Computed properties of Sc4ZnAs4O (P-43m)

This crystal was built from Y4ZnP4O (P-43m; itself a randomly generated crystal) by replacing P by As, then replacing Y by Sc.

We optimised the atoms and lattice with plane-wave PBEsol in VASP, keeping the symmetry. We then ran the hybrid HSE06 (VASP) on the result. For comparison we relaxed it with the machine-learned potential SevenNet-0.

Computing times, on virtual CPUs of a shared server
Method | k-points | One run
PBEsol (VASP) | 4×4×4 | 93 s on 1 CPU
HSE06 (VASP) | 3×3×3 | 12 min on 2 CPUs
SevenNet-0 | n/a | under 1 s on 1 CPU
One run is the wall time to compute the 10-atom cell from scratch, at fixed geometry with those k-points, plus any analysis of its bands, orbitals and charges, which differs between methods.

The crystal is cubic (P-43m). Its primitive cell in POSCAR format:
Sc4ZnAs4O
1.0
-5.7384 0 0
0 0 5.7384
0 5.7384 0
O As Zn Sc
1 4 1 4
Direct
0 0 0
0.2648 0.2648 0.7352
0.7352 0.2648 0.2648
0.7352 0.7352 0.7352
0.2648 0.7352 0.2648
0.5 0.5 0.5
0.2114 0.2114 0.2114
0.7886 0.2114 0.7886
0.7886 0.7886 0.2114
0.2114 0.7886 0.7886

At 0 K, PBEsol finds it unstable, with imaginary vibration at the zone centre (down to 80i cm⁻¹).

Band gap (eV): PBEsol gives 0.00, HSE06 gives 0.16
Formation energy (eV/atom): PBEsol gives −1.254, SevenNet-0 gives −1.261
Volume per atom (Å³): PBEsol gives 18.90, SevenNet-0 gives 20.29
Bulk modulus (GPa): SevenNet-0 gives 75
Highest TO phonon at Γ (cm⁻¹): PBEsol gives 360, SevenNet-0 gives 493

It has no band gap in PBEsol.